Relaxed structures from a DFT study of CH3CH2CHC adsorbed on Si-terminated CoSi2(111)

They can include metastable forms and reference structures, such as a clean host or a free molecule. Learned potentials proposed many of the starting structures, and made any amorphous part.

A slab (C4Co36H6Si72), relaxed in rev-vdW-DF2 with the first 54 atoms held:
118
Lattice="11.3475 0 0 -5.6737 9.8272 0 0 0 27.5" pbc="T T F"
Si 0 2.184 6
Si 3.783 2.184 6
Si 7.565 2.184 6
Si -1.891 5.46 6
Si 1.891 5.46 6
Si 5.674 5.46 6
Si -3.782 8.735 6
Si 0 8.735 6
Si 3.783 8.735 6
Co 1.891 1.092 6.772
Co 5.674 1.092 6.772
Co 9.456 1.092 6.772
Co 0 4.368 6.772
Co 3.783 4.368 6.772
Co 7.565 4.368 6.772
Co -1.891 7.643 6.772
Co 1.891 7.643 6.772
Co 5.674 7.643 6.772
Si 0 0 7.544
Si 3.783 0 7.544
Si 7.565 0 7.544
Si -1.891 3.276 7.544
Si 1.891 3.276 7.544
Si 5.674 3.276 7.544
Si -3.783 6.552 7.544
Si 0 6.552 7.544
Si 3.783 6.552 7.544
Si 1.891 1.092 9.088
Si 5.674 1.092 9.088
Si 9.456 1.092 9.088
Si 0 4.368 9.088
Si 3.783 4.368 9.088
Si 7.565 4.368 9.088
Si -1.891 7.643 9.088
Si 1.891 7.643 9.088
Si 5.674 7.643 9.088
Co 0 0 9.861
Co 3.783 0 9.861
Co 7.565 0 9.861
Co -1.891 3.276 9.861
Co 1.891 3.276 9.861
Co 5.674 3.276 9.861
Co -3.783 6.552 9.861
Co 0 6.552 9.861
Co 3.783 6.552 9.861
Si 0 2.184 10.633
Si 3.783 2.184 10.633
Si 7.565 2.184 10.633
Si -1.891 5.46 10.633
Si 1.891 5.46 10.633
Si 5.674 5.46 10.633
Si -3.782 8.735 10.633
Si 0 8.735 10.633
Si 3.783 8.735 10.633
Si -1.855 3.259 12.193
Si 1.919 3.26 12.176
Si 5.704 3.259 12.191
Si -3.749 6.532 12.192
Si 0.033 6.528 12.193
Si 3.81 6.53 12.195
Si -5.641 9.813 12.195
Si -1.862 9.808 12.191
Si 1.922 9.809 12.191
Co 3.809 2.168 12.938
Co 7.594 2.168 12.936
Co -1.864 5.444 12.935
Co 5.708 5.444 12.937
Co -3.752 8.713 12.936
Co 0.028 8.717 12.936
Co 3.808 8.72 12.939
Co 0.031 2.171 12.951
Co 1.917 5.438 12.951
Si 1.916 1.078 13.699
Si 5.702 1.075 13.702
Si 9.484 1.08 13.714
Si 0.019 4.356 13.736
Si 3.807 4.352 13.7
Si 7.592 4.353 13.719
Si -1.865 7.627 13.719
Si 1.915 7.625 13.715
Si 5.695 7.63 13.712
Si 3.835 2.153 15.241
Si 7.582 2.171 15.247
Si -1.873 5.448 15.25
Si -3.758 8.726 15.25
Si 0.019 8.726 15.247
Si 0.038 2.2 15.266
Si 1.896 5.418 15.266
Si 5.694 5.442 15.25
Si 3.802 8.723 15.258
Co 1.918 1.094 15.995
Co 5.706 1.073 16.011
Co 9.485 1.086 16.019
Co 3.794 4.342 15.995
Co 7.587 4.362 16.031
Co -1.877 7.626 16.03
Co 1.91 7.62 16.019
Co 5.697 7.629 16.016
Co -0.038 4.389 16.108
Si 9.43 3.243 16.697
Si 5.688 3.268 16.683
Si -3.779 6.549 16.706
Si 3.803 6.54 16.668
Si 0.014 6.59 16.697
Si -5.653 9.814 16.668
Si -1.878 9.817 16.683
Si 1.918 9.811 16.696
Si 1.968 3.231 16.794
C 0.685 3.967 17.887
C 0.373 4.141 19.176
H -0.557 4.676 19.423
H 2.274 2.012 19.523
H 3.165 3.552 19.53
C 2.455 2.932 20.1
C 1.159 3.681 20.378
H 2.942 2.646 21.043
H 0.487 3.055 20.994
H 1.364 4.571 21.001

A slab (C4Co36H6Si72), relaxed in rev-vdW-DF2 with the first 54 atoms held:
118
Lattice="11.3475 0 0 -5.6737 9.8272 0 0 0 27.5" pbc="T T F"
Si 0 2.184 6
Si 3.783 2.184 6
Si 7.565 2.184 6
Si -1.891 5.46 6
Si 1.891 5.46 6
Si 5.674 5.46 6
Si -3.782 8.735 6
Si 0 8.735 6
Si 3.783 8.735 6
Co 1.891 1.092 6.772
Co 5.674 1.092 6.772
Co 9.456 1.092 6.772
Co 0 4.368 6.772
Co 3.783 4.368 6.772
Co 7.565 4.368 6.772
Co -1.891 7.643 6.772
Co 1.891 7.643 6.772
Co 5.674 7.643 6.772
Si 0 0 7.544
Si 3.783 0 7.544
Si 7.565 0 7.544
Si -1.891 3.276 7.544
Si 1.891 3.276 7.544
Si 5.674 3.276 7.544
Si -3.783 6.552 7.544
Si 0 6.552 7.544
Si 3.783 6.552 7.544
Si 1.891 1.092 9.088
Si 5.674 1.092 9.088
Si 9.456 1.092 9.088
Si 0 4.368 9.088
Si 3.783 4.368 9.088
Si 7.565 4.368 9.088
Si -1.891 7.643 9.088
Si 1.891 7.643 9.088
Si 5.674 7.643 9.088
Co 0 0 9.861
Co 3.783 0 9.861
Co 7.565 0 9.861
Co -1.891 3.276 9.861
Co 1.891 3.276 9.861
Co 5.674 3.276 9.861
Co -3.783 6.552 9.861
Co 0 6.552 9.861
Co 3.783 6.552 9.861
Si 0 2.184 10.633
Si 3.783 2.184 10.633
Si 7.565 2.184 10.633
Si -1.891 5.46 10.633
Si 1.891 5.46 10.633
Si 5.674 5.46 10.633
Si -3.782 8.735 10.633
Si 0 8.735 10.633
Si 3.783 8.735 10.633
Si -1.862 3.26 12.191
Si 1.928 3.259 12.194
Si 5.701 3.26 12.176
Si -3.756 6.53 12.195
Si 0.034 6.532 12.192
Si 3.815 6.528 12.194
Si -5.643 9.81 12.19
Si -1.859 9.815 12.195
Si 1.919 9.809 12.191
Co 0.029 2.169 12.935
Co 7.59 2.169 12.939
Co -1.858 5.445 12.936
Co 1.919 5.443 12.936
Co -3.757 8.721 12.938
Co 0.029 8.714 12.936
Co 3.81 8.717 12.935
Co 3.814 2.173 12.953
Co 5.699 5.437 12.952
Si 1.919 1.081 13.713
Si 5.699 1.078 13.703
Si 9.483 1.077 13.701
Si 0.026 4.354 13.717
Si 3.802 4.356 13.741
Si 7.59 4.353 13.702
Si -1.87 7.631 13.711
Si 1.916 7.628 13.716
Si 5.697 7.625 13.712
Si 0.016 2.172 15.246
Si 7.617 2.154 15.241
Si -1.873 5.444 15.25
Si 1.908 5.449 15.249
Si 0.023 8.729 15.25
Si 3.801 8.729 15.245
Si 3.821 2.202 15.269
Si 5.679 5.417 15.268
Si -3.764 8.725 15.256
Co 1.919 1.088 16.017
Co 5.701 1.097 16
Co 9.488 1.074 16.01
Co 7.575 4.342 15.999
Co 0.02 4.365 16.027
Co -1.87 7.631 16.016
Co 1.904 7.628 16.026
Co 5.692 7.622 16.014
Co 3.743 4.391 16.12
Si 1.86 3.244 16.692
Si -1.875 3.269 16.683
Si -3.763 6.542 16.668
Si 0.001 6.552 16.704
Si 3.795 6.594 16.683
Si -5.647 9.812 16.695
Si -1.873 9.815 16.669
Si 1.905 9.817 16.684
Si 5.752 3.231 16.81
C 4.466 3.987 17.896
H 2.312 5.153 18.945
C 4.198 4.17 19.194
C 3.02 4.913 19.757
H 3.945 6.89 19.785
H 4.908 3.777 19.937
H 2.484 4.256 20.466
C 3.442 6.2 20.479
H 2.566 6.716 20.899
H 4.14 5.984 21.302

A slab (C4Co36H6Si72), relaxed in rev-vdW-DF2 with the first 54 atoms held:
118
Lattice="11.3475 0 0 -5.6737 9.8272 0 0 0 27.5" pbc="T T F"
Si 0 2.184 6
Si 3.783 2.184 6
Si 7.565 2.184 6
Si -1.891 5.46 6
Si 1.891 5.46 6
Si 5.674 5.46 6
Si -3.782 8.735 6
Si 0 8.735 6
Si 3.783 8.735 6
Co 1.891 1.092 6.772
Co 5.674 1.092 6.772
Co 9.456 1.092 6.772
Co 0 4.368 6.772
Co 3.783 4.368 6.772
Co 7.565 4.368 6.772
Co -1.891 7.643 6.772
Co 1.891 7.643 6.772
Co 5.674 7.643 6.772
Si 0 0 7.544
Si 3.783 0 7.544
Si 7.565 0 7.544
Si -1.891 3.276 7.544
Si 1.891 3.276 7.544
Si 5.674 3.276 7.544
Si -3.783 6.552 7.544
Si 0 6.552 7.544
Si 3.783 6.552 7.544
Si 1.891 1.092 9.088
Si 5.674 1.092 9.088
Si 9.456 1.092 9.088
Si 0 4.368 9.088
Si 3.783 4.368 9.088
Si 7.565 4.368 9.088
Si -1.891 7.643 9.088
Si 1.891 7.643 9.088
Si 5.674 7.643 9.088
Co 0 0 9.861
Co 3.783 0 9.861
Co 7.565 0 9.861
Co -1.891 3.276 9.861
Co 1.891 3.276 9.861
Co 5.674 3.276 9.861
Co -3.783 6.552 9.861
Co 0 6.552 9.861
Co 3.783 6.552 9.861
Si 0 2.184 10.633
Si 3.783 2.184 10.633
Si 7.565 2.184 10.633
Si -1.891 5.46 10.633
Si 1.891 5.46 10.633
Si 5.674 5.46 10.633
Si -3.782 8.735 10.633
Si 0 8.735 10.633
Si 3.783 8.735 10.633
Si -1.859 3.262 12.195
Si 1.921 3.257 12.191
Si 5.705 3.258 12.191
Si -3.746 6.535 12.193
Si 0.028 6.536 12.176
Si 3.813 6.535 12.191
Si -5.639 9.807 12.192
Si -1.858 9.804 12.193
Si 1.919 9.806 12.195
Co 0.03 2.162 12.937
Co 3.811 2.166 12.936
Co 7.591 2.169 12.939
Co 1.918 5.444 12.938
Co 5.703 5.444 12.936
Co -3.755 8.72 12.935
Co 3.817 8.72 12.937
Co -1.86 5.447 12.951
Co 0.027 8.714 12.951
Si 1.918 1.076 13.719
Si 5.698 1.073 13.715
Si 9.478 1.079 13.712
Si 0.025 4.354 13.7
Si 3.811 4.351 13.702
Si 7.593 4.356 13.715
Si -1.872 7.632 13.736
Si 1.916 7.628 13.7
Si 5.701 7.629 13.719
Si 0.025 2.175 15.25
Si 3.802 2.175 15.247
Si 1.944 5.429 15.241
Si 5.692 5.448 15.247
Si -3.764 8.725 15.25
Si 7.585 2.173 15.258
Si -1.853 5.476 15.266
Si 0.005 8.695 15.266
Si 3.803 8.718 15.25
Co 1.906 1.076 16.03
Co 5.693 1.07 16.019
Co 9.48 1.078 16.016
Co 3.816 4.349 16.011
Co 0.028 4.37 15.995
Co 7.594 4.362 16.019
Co 1.903 7.618 15.995
Co 5.696 7.639 16.031
Co -1.929 7.666 16.108
Si 3.797 0.04 16.697
Si -1.87 3.263 16.668
Si 1.905 3.267 16.683
Si 5.701 3.26 16.696
Si 3.798 6.545 16.683
Si 7.539 6.519 16.697
Si -5.67 9.826 16.705
Si 1.913 9.816 16.668
Si 0.077 6.507 16.794
C -1.204 7.249 17.887
C -1.511 7.432 19.176
H -2.437 7.974 19.424
H 0.378 5.295 19.523
H 1.279 6.83 19.525
C 0.567 6.215 20.097
C -0.724 6.972 20.377
H 1.054 5.927 21.04
H -1.399 6.353 20.998
H -0.512 7.864 20.997

A slab (C4Co36H6Si72), relaxed in rev-vdW-DF2 with the first 54 atoms held:
118
Lattice="11.3475 0 0 -5.6737 9.8272 0 0 0 27.5" pbc="T T F"
Si 0 2.184 6
Si 3.783 2.184 6
Si 7.565 2.184 6
Si -1.891 5.46 6
Si 1.891 5.46 6
Si 5.674 5.46 6
Si -3.782 8.735 6
Si 0 8.735 6
Si 3.783 8.735 6
Co 1.891 1.092 6.772
Co 5.674 1.092 6.772
Co 9.456 1.092 6.772
Co 0 4.368 6.772
Co 3.783 4.368 6.772
Co 7.565 4.368 6.772
Co -1.891 7.643 6.772
Co 1.891 7.643 6.772
Co 5.674 7.643 6.772
Si 0 0 7.544
Si 3.783 0 7.544
Si 7.565 0 7.544
Si -1.891 3.276 7.544
Si 1.891 3.276 7.544
Si 5.674 3.276 7.544
Si -3.783 6.552 7.544
Si 0 6.552 7.544
Si 3.783 6.552 7.544
Si 1.891 1.092 9.088
Si 5.674 1.092 9.088
Si 9.456 1.092 9.088
Si 0 4.368 9.088
Si 3.783 4.368 9.088
Si 7.565 4.368 9.088
Si -1.891 7.643 9.088
Si 1.891 7.643 9.088
Si 5.674 7.643 9.088
Co 0 0 9.861
Co 3.783 0 9.861
Co 7.565 0 9.861
Co -1.891 3.276 9.861
Co 1.891 3.276 9.861
Co 5.674 3.276 9.861
Co -3.783 6.552 9.861
Co 0 6.552 9.861
Co 3.783 6.552 9.861
Si 0 2.184 10.633
Si 3.783 2.184 10.633
Si 7.565 2.184 10.633
Si -1.891 5.46 10.633
Si 1.891 5.46 10.633
Si 5.674 5.46 10.633
Si -3.782 8.735 10.633
Si 0 8.735 10.633
Si 3.783 8.735 10.633
Si -1.857 3.259 12.19
Si 1.925 3.257 12.19
Si 5.706 3.265 12.196
Si -3.755 6.535 12.194
Si 0.035 6.535 12.19
Si 3.816 6.537 12.177
Si -5.644 9.805 12.194
Si -1.862 9.807 12.192
Si 1.929 9.807 12.195
Co 0.029 2.167 12.937
Co 3.812 2.163 12.934
Co 7.599 2.17 12.936
Co -1.862 5.446 12.934
Co 1.924 5.443 12.942
Co -3.755 8.72 12.934
Co 0.026 8.72 12.936
Co 5.698 5.451 12.951
Co 3.813 8.713 12.954
Si 1.915 1.077 13.717
Si 5.7 1.08 13.709
Si 9.479 1.073 13.714
Si 0.02 4.353 13.704
Si 3.807 4.353 13.703
Si 7.583 4.357 13.71
Si -1.87 7.631 13.716
Si 1.913 7.628 13.702
Si 5.702 7.633 13.741
Si 0.031 2.178 15.248
Si 3.808 2.178 15.248
Si -1.858 5.448 15.245
Si 1.885 5.429 15.243
Si -3.751 8.726 15.247
Si 7.597 2.174 15.255
Si 5.683 5.477 15.267
Si 0.031 8.718 15.251
Si 3.823 8.694 15.269
Co 1.926 1.078 16.027
Co 5.698 1.079 16.013
Co 9.483 1.071 16.018
Co 0.012 4.349 16.013
Co 3.799 4.372 16
Co 7.581 4.363 16.012
Co -1.866 7.641 16.026
Co 1.926 7.615 15.999
Co 5.757 7.669 16.117
Si 0.026 0.043 16.683
Si 3.817 0 16.699
Si 1.911 3.265 16.686
Si 5.69 3.264 16.665
Si 9.463 3.26 16.698
Si -3.716 6.52 16.686
Si 0.017 6.544 16.684
Si 1.907 9.818 16.674
Si 3.744 6.506 16.811
C 5.031 7.263 17.895
H -4.155 8.42 18.942
C 5.303 7.442 19.192
H -0.109 0.333 19.785
C 6.485 8.181 19.754
H 4.594 7.049 19.936
H -4.328 7.522 20.462
C -5.281 9.467 20.479
H 1.27 0.154 20.898
H 5.369 9.252 21.302

A slab (C4Co36H6Si72), relaxed in rev-vdW-DF2 with the first 54 atoms held:
118
Lattice="11.3475 0 0 -5.6737 9.8272 0 0 0 27.5" pbc="T T F"
Si 0 2.184 6
Si 3.783 2.184 6
Si 7.565 2.184 6
Si -1.891 5.46 6
Si 1.891 5.46 6
Si 5.674 5.46 6
Si -3.782 8.735 6
Si 0 8.735 6
Si 3.783 8.735 6
Co 1.891 1.092 6.772
Co 5.674 1.092 6.772
Co 9.456 1.092 6.772
Co 0 4.368 6.772
Co 3.783 4.368 6.772
Co 7.565 4.368 6.772
Co -1.891 7.643 6.772
Co 1.891 7.643 6.772
Co 5.674 7.643 6.772
Si 0 0 7.544
Si 3.783 0 7.544
Si 7.565 0 7.544
Si -1.891 3.276 7.544
Si 1.891 3.276 7.544
Si 5.674 3.276 7.544
Si -3.783 6.552 7.544
Si 0 6.552 7.544
Si 3.783 6.552 7.544
Si 1.891 1.092 9.088
Si 5.674 1.092 9.088
Si 9.456 1.092 9.088
Si 0 4.368 9.088
Si 3.783 4.368 9.088
Si 7.565 4.368 9.088
Si -1.891 7.643 9.088
Si 1.891 7.643 9.088
Si 5.674 7.643 9.088
Co 0 0 9.861
Co 3.783 0 9.861
Co 7.565 0 9.861
Co -1.891 3.276 9.861
Co 1.891 3.276 9.861
Co 5.674 3.276 9.861
Co -3.783 6.552 9.861
Co 0 6.552 9.861
Co 3.783 6.552 9.861
Si 0 2.184 10.633
Si 3.783 2.184 10.633
Si 7.565 2.184 10.633
Si -1.891 5.46 10.633
Si 1.891 5.46 10.633
Si 5.674 5.46 10.633
Si -3.782 8.735 10.633
Si 0 8.735 10.633
Si 3.783 8.735 10.633
Si -1.859 3.253 12.193
Si 1.919 3.255 12.195
Si 5.707 3.256 12.192
Si -3.754 6.533 12.191
Si 0.031 6.534 12.19
Si 3.815 6.538 12.196
Si -5.647 9.811 12.177
Si -1.862 9.811 12.191
Si 1.928 9.81 12.193
Co 3.816 2.169 12.937
Co 7.592 2.168 12.935
Co -1.864 5.442 12.935
Co 1.917 5.445 12.938
Co 5.704 5.438 12.938
Co -3.757 8.72 12.939
Co 0.029 8.72 12.936
Co 0.026 2.163 12.951
Co 3.814 8.722 12.951
Si 1.916 1.077 13.701
Si 5.7 1.078 13.718
Si 9.475 1.08 13.735
Si 0.023 4.349 13.714
Si 3.804 4.355 13.713
Si 7.591 4.352 13.719
Si -1.864 7.627 13.702
Si 1.918 7.632 13.715
Si 5.699 7.629 13.703
Si 7.582 2.173 15.249
Si -1.873 5.45 15.245
Si -3.731 8.705 15.241
Si 0.017 8.723 15.246
Si 0.004 2.143 15.265
Si 3.801 2.167 15.251
Si 1.909 5.448 15.257
Si 5.698 5.452 15.252
Si 3.819 8.751 15.266
Co 1.902 1.067 15.997
Co 5.694 1.088 16.03
Co 0.018 4.345 16.018
Co 3.805 4.355 16.018
Co 7.58 4.35 16.032
Co -1.86 7.624 16.01
Co 1.919 7.638 16.019
Co 5.7 7.647 16.001
Co 9.414 1.112 16.108
Si -1.876 3.314 16.699
Si 1.911 3.265 16.67
Si 5.676 3.274 16.705
Si -3.77 6.542 16.684
Si 0.026 6.535 16.695
Si 3.801 6.539 16.671
Si -1.877 9.82 16.683
Si 1.861 9.795 16.698
Si -5.595 9.781 16.803
C 10.139 0.743 17.875
C 9.929 0.966 19.176
H 9.036 1.53 19.488
H -5.421 9.666 19.887
H 0.859 2.272 20.104
C 10.867 0.562 20.28
C 0.244 1.779 20.872
H 10.296 0.051 21.075
H -0.473 2.52 21.256
H 0.901 1.479 21.701
